Relaxed surfaces of WO2 (Pnma)

Miller indices refer to the conventional cell with roughly a = 9.7 Å, b = 8.4 Å, c = 4.8 Å. A slab's termination, or an adsorbate's site, needn't be the most stable one. Unless it was free, the lattice is the bulk crystal's, which may come from another functional.

A (011) slab (72 O and 36 W atoms), relaxed in r2SCAN:
108
Lattice="9.6987 0 0 0 9.6862 0 0 0 27.6788" pbc="T T F"
O 4.576 6.644 7.274
O 9.426 7.885 7.274
O 1.042 5.569 7.819
O 5.891 8.96 7.819
W 2.926 6.13 8.2
W 7.776 8.4 8.2
O 1.067 0.418 8.44
O 5.916 4.425 8.44
W 9.154 6.267 8.607
W 4.304 8.263 8.607
O 7.151 6.702 8.739
O 2.302 7.828 8.739
O 7.154 1.917 9.073
O 2.305 2.926 9.073
W 5.27 5.972 9.186
W 0.421 8.557 9.186
O 3.694 0.351 9.632
O 8.544 4.492 9.632
O 3.479 5.211 9.749
O 8.329 9.318 9.749
W 1.945 1.322 10.072
W 6.794 3.521 10.072
O 0.154 6.817 10.278
O 5.003 7.712 10.278
O 0.025 1.938 10.527
O 4.874 2.905 10.527
W 7.819 1.355 10.817
W 2.97 3.489 10.817
O 6.122 5.288 10.934
O 1.273 9.241 10.934
O 6.026 0.425 11.213
O 1.176 4.418 11.213
W 4.119 1.282 11.368
W 8.969 3.561 11.368
O 2.555 6.842 11.526
O 7.405 7.688 11.526
O 2.312 1.948 11.963
O 7.161 2.895 11.963
W 0.767 6.142 12.158
W 5.617 8.387 12.158
O 8.546 5.291 12.313
O 3.696 9.238 12.313
O 8.418 0.417 12.578
O 3.568 4.426 12.578
W 6.734 6.143 12.696
W 1.884 8.387 12.696
O 4.856 6.771 12.993
O 0.007 7.758 12.993
O 4.727 1.916 13.219
O 9.576 2.928 13.219
W 2.951 6.141 13.389
W 7.8 8.388 13.389
O 1.257 0.406 13.814
O 6.106 4.437 13.814
O 1.23 5.249 13.865
O 6.079 9.28 13.865
W 9.235 1.298 14.29
W 4.385 3.545 14.29
O 7.458 6.759 14.46
O 2.609 7.771 14.46
O 7.329 1.928 14.686
O 2.48 2.915 14.686
W 5.452 1.3 14.983
W 0.602 3.543 14.983
O 3.767 5.26 15.101
O 8.617 9.269 15.101
O 3.64 0.448 15.366
O 8.489 4.395 15.366
W 1.719 1.299 15.521
W 6.569 3.544 15.521
O 0.175 6.791 15.716
O 5.024 7.738 15.716
O 9.63 1.998 16.153
O 4.781 2.845 16.153
W 8.066 6.125 16.311
W 3.217 8.404 16.311
O 6.16 5.268 16.466
O 1.31 9.261 16.466
O 6.063 0.445 16.744
O 1.214 4.398 16.744
W 4.366 6.198 16.862
W 9.215 8.332 16.862
O 2.462 6.781 17.152
O 7.311 7.748 17.152
O 2.333 1.974 17.4
O 7.182 2.869 17.4
W 0.542 6.165 17.607
W 5.391 8.364 17.607
O 8.706 0.368 17.93
O 3.857 4.475 17.93
O 8.491 5.194 18.047
O 3.642 9.335 18.047
W 6.915 1.129 18.493
W 2.066 3.714 18.493
O 5.031 6.76 18.606
O 0.182 7.769 18.606
O 5.034 1.859 18.94
O 0.185 2.985 18.94
W 3.032 1.423 19.072
W 7.881 3.42 19.072
O 1.42 5.261 19.239
O 6.269 9.268 19.239
W 9.259 1.286 19.478
W 4.41 3.557 19.478
O 1.445 0.726 19.86
O 6.294 4.117 19.86
O 7.609 1.801 20.404
O 2.76 3.042 20.404

A (101) slab (72 O and 36 W atoms), relaxed in r2SCAN:
108
Lattice="8.435 0 0 0 10.8046 0 0 0 27.8269" pbc="T T F"
O 4.88 4.318 7.325
O 7.772 4.318 7.325
O 6.326 10.6 7.44
W 6.326 3.342 8.099
O 6.326 6.68 8.243
W 6.326 8.706 8.249
O 0.594 6.59 8.575
O 3.624 6.59 8.575
O 4.9 1.835 8.744
O 7.753 1.835 8.744
O 2.109 2.015 8.73
W 5.039 5.273 9.016
W 7.613 5.273 9.016
W 5.089 10.766 9.083
W 7.563 10.766 9.083
O 2.109 8.819 9.175
O 4.797 8.806 9.354
O 7.855 8.806 9.354
O 0.614 4.163 9.949
O 3.603 4.163 9.949
O 6.326 3.99 9.988
W 0.877 2.228 10.198
W 3.34 2.228 10.198
W 0.854 7.559 10.166
W 3.363 7.559 10.166
O 0.718 0.198 10.342
O 3.499 0.198 10.342
O 6.326 0.176 10.555
O 4.973 6.37 10.766
O 7.679 6.37 10.766
O 2.109 6.248 10.953
W 2.109 9.635 11.105
W 2.109 4.188 11.293
O 4.85 2.196 11.647
O 7.803 2.196 11.647
O 6.326 8.603 11.717
O 2.109 2.204 11.801
O 0.611 8.604 11.879
O 3.606 8.604 11.879
W 6.326 6.614 12.248
W 6.326 1.136 12.47
O 6.326 4.526 12.636
O 0.73 4.424 12.777
O 3.487 4.424 12.777
O 2.109 10.623 13.002
O 4.945 10.606 13.151
O 7.708 10.606 13.151
W 5.066 8.594 13.304
W 7.587 8.594 13.304
W 5.064 3.163 13.36
W 7.589 3.163 13.36
O 2.109 6.767 13.489
O 4.83 6.655 13.589
O 7.823 6.655 13.589
O 0.612 2.029 14.238
O 3.605 2.029 14.238
O 6.326 1.917 14.338
W 0.848 0.09 14.523
W 3.369 0.09 14.523
W 0.846 5.521 14.467
W 3.371 5.521 14.467
O 0.727 8.882 14.676
O 3.49 8.882 14.676
O 6.326 8.865 14.825
O 4.948 4.26 15.05
O 7.705 4.26 15.05
O 2.109 4.158 15.191
W 2.109 7.548 15.357
W 2.109 2.07 15.579
O 4.829 0.08 15.948
O 7.824 0.08 15.948
O 6.326 6.48 16.026
O 2.109 0.08 16.11
O 0.632 6.487 16.179
O 3.585 6.487 16.179
W 6.326 4.495 16.534
W 6.326 9.853 16.722
O 6.326 2.436 16.874
O 0.756 2.314 17.061
O 3.462 2.314 17.061
O 2.109 8.508 17.272
O 4.936 8.486 17.485
O 7.717 8.486 17.485
W 5.095 6.455 17.628
W 7.558 6.455 17.628
W 5.072 1.125 17.661
W 7.581 1.125 17.661
O 2.109 4.693 17.839
O 4.832 4.521 17.878
O 7.821 4.521 17.878
O 0.58 10.682 18.473
O 3.638 10.682 18.473
W 0.872 8.723 18.744
W 3.346 8.723 18.744
O 6.326 10.669 18.652
W 0.822 3.411 18.811
W 3.396 3.411 18.811
O 6.326 6.669 19.097
O 0.682 6.848 19.083
O 3.535 6.848 19.083
O 4.811 2.094 19.252
O 7.841 2.094 19.252
O 2.109 2.003 19.584
W 2.109 10.782 19.578
W 2.109 5.341 19.728
O 2.109 8.888 20.387
O 0.663 4.366 20.501
O 3.555 4.366 20.501

A (001) slab (72 O and 36 W atoms), relaxed in r2SCAN:
108
Lattice="8.435 0 0 0 9.6862 0 0 0 29.6172" pbc="T T F"
O 2.109 6.928 7.394
O 6.326 4.367 7.58
O 0.494 4.678 7.696
O 3.724 4.678 7.696
O 4.877 1.853 7.773
O 7.775 1.853 7.773
W 5.091 3.515 8.768
W 7.561 3.515 8.768
W 0.852 6.033 8.838
W 3.365 6.033 8.838
W 6.326 1.365 8.949
W 2.109 8.245 8.851
O 6.326 7.74 9.747
O 0.532 7.803 9.824
O 3.686 7.803 9.824
O 4.927 5.296 9.912
O 7.726 5.296 9.912
O 2.109 0.386 9.961
O 0.645 2.914 10.125
O 3.572 2.914 10.125
O 2.109 5.194 10.055
O 4.938 0.407 10.193
O 7.714 0.407 10.193
O 6.326 2.838 10.263
W 6.326 6.149 11.107
W 0.847 1.294 11.24
W 3.37 1.294 11.24
W 5.079 8.403 11.206
W 7.573 8.403 11.206
W 2.109 3.499 11.327
O 2.109 6.838 12.146
O 4.827 6.767 12.287
O 7.826 6.767 12.287
O 0.736 9.249 12.277
O 3.481 9.249 12.277
O 6.326 4.455 12.39
O 4.826 1.927 12.538
O 7.827 1.927 12.538
O 6.326 9.285 12.476
O 0.73 4.411 12.553
O 3.487 4.411 12.553
O 2.109 1.975 12.672
W 2.109 8.375 13.517
W 5.068 3.546 13.643
W 7.584 3.546 13.643
W 0.849 6.136 13.571
W 3.368 6.136 13.571
W 6.326 1.31 13.715
O 6.326 7.694 14.554
O 4.946 5.274 14.674
O 7.706 5.274 14.674
O 0.611 7.754 14.683
O 3.607 7.754 14.683
O 2.109 0.39 14.79
O 2.109 5.233 14.827
O 4.946 0.431 14.943
O 7.706 0.431 14.943
O 0.611 2.911 14.934
O 3.607 2.911 14.934
O 6.326 2.85 15.063
W 6.326 6.153 15.902
W 0.849 1.293 16.046
W 3.368 1.293 16.046
W 5.068 8.389 15.974
W 7.584 8.389 15.974
W 2.109 3.532 16.101
O 2.109 6.818 16.945
O 6.326 4.442 17.141
O 4.826 6.771 17.079
O 7.827 6.771 17.079
O 0.73 9.254 17.065
O 3.487 9.254 17.065
O 6.326 9.298 17.227
O 4.827 1.923 17.33
O 7.826 1.923 17.33
O 0.736 4.406 17.34
O 3.481 4.406 17.34
O 2.109 1.995 17.472
W 2.109 8.342 18.29
W 5.079 3.56 18.411
W 7.573 3.56 18.411
W 0.847 6.137 18.377
W 3.37 6.137 18.377
W 6.326 1.306 18.51
O 4.938 5.25 19.424
O 7.714 5.25 19.424
O 6.326 7.681 19.354
O 0.645 7.758 19.493
O 3.572 7.758 19.493
O 2.109 0.351 19.562
O 4.927 0.453 19.705
O 7.726 0.453 19.705
O 2.109 5.229 19.656
O 0.532 2.959 19.793
O 3.686 2.959 19.793
O 6.326 2.896 19.87
W 6.326 6.208 20.669
W 0.852 1.19 20.779
W 3.365 1.19 20.779
W 2.109 3.402 20.766
W 5.091 8.358 20.849
W 7.561 8.358 20.849
O 4.877 6.696 21.844
O 7.775 6.696 21.844
O 0.494 9.521 21.921
O 3.724 9.521 21.921
O 6.326 9.21 22.038
O 2.109 2.085 22.223

A (111) slab (72 O and 36 W atoms), relaxed in r2SCAN:
108
Lattice="9.6987 0 0 2.3628 10.5431 0 0 0 25.9388" pbc="T T F"
O 5.95 2.879 7.411
O 9.514 4.423 7.422
O 7.085 9.603 7.663
O 4.598 5.337 7.84
O 8.307 7.03 7.849
O 3.49 8.134 7.839
W 4.314 3.439 8.21
W 5.419 8.766 8.243
O 2.357 10.486 8.154
O 3.674 1.543 8.341
O 8.356 2.206 8.74
O 2.32 3.875 8.723
W 1.921 8.562 8.743
W 10.142 3.28 8.819
O 9.639 9.082 8.795
W 9.137 5.553 8.971
O 10.909 6.561 8.952
W 7.985 0.334 9.148
O 7.213 4.825 9.137
W 7.714 8.249 9.107
W 6.455 3 9.288
O 5.938 7.253 9.296
W 4.2 0.128 9.457
O 6.069 1.004 9.486
W 5.313 5.263 9.628
O 4.703 9.897 9.596
O 1.07 1.719 10.083
O 4.652 3.39 10.167
W 1.619 5.042 10.189
W 2.837 10.392 10.175
O 3.513 5.907 10.394
O 8.537 6.848 10.446
O 9.495 4.18 10.463
O 2.459 8.426 10.559
O 7.425 9.353 10.776
O 8.387 0.431 10.989
O 3.622 1.164 11.224
O 7.102 2.835 11.241
O 2.251 3.739 11.649
O 5.923 5.398 11.632
O 4.903 7.978 11.624
O 10.902 6.242 11.745
O 9.78 8.797 11.942
W 1.916 1.836 12.012
W 3.12 7.086 11.96
O 3.639 10.463 12.089
W 9.087 6.926 12.407
W 7.794 1.602 12.633
O 9.691 2.27 12.59
O 6.006 0.638 12.652
W 7.972 9.206 12.748
O 8.459 4.936 12.755
W 6.741 3.919 12.867
O 7.218 7.394 12.923
O 4.843 3.149 13.016
W 5.321 6.624 13.072
W 4.09 1.337 13.191
O 3.602 5.607 13.184
O 2.37 8.273 13.349
W 4.267 8.941 13.306
O 6.055 9.905 13.287
W 2.975 3.617 13.532
O 8.423 0.08 13.85
W 10.145 8.707 13.927
O 2.281 1.746 13.996
W 8.941 3.457 13.979
O 1.16 4.301 14.194
O 7.159 2.565 14.315
O 6.138 5.145 14.307
O 9.81 6.804 14.289
O 4.96 7.708 14.698
O 8.44 9.379 14.715
O 3.674 10.112 14.95
O 4.637 1.19 15.163
O 9.603 2.117 15.38
O 3.525 3.695 15.492
O 8.549 4.636 15.545
O 2.566 6.363 15.476
W 10.443 5.501 15.75
W 9.225 0.151 15.764
O 7.41 7.153 15.772
O 10.992 8.824 15.856
O 7.359 0.647 16.343
W 6.749 5.28 16.311
O 5.992 9.539 16.453
W 7.861 10.415 16.481
O 6.124 3.29 16.643
W 5.607 7.543 16.65
W 4.348 2.294 16.832
O 4.848 5.718 16.801
W 4.077 10.209 16.791
O 1.153 3.982 16.986
W 2.924 4.99 16.968
O 2.423 1.461 17.143
W 1.92 7.263 17.119
W 10.141 1.982 17.196
O 9.741 6.668 17.216
O 3.706 8.337 17.199
O 8.387 9 17.598
W 6.642 1.777 17.696
W 7.747 7.104 17.728
O 9.705 0.057 17.784
O 8.572 2.409 18.099
O 3.754 3.514 18.09
O 7.463 5.206 18.099
O 4.976 0.94 18.276
O 2.548 6.12 18.517
O 6.112 7.664 18.528
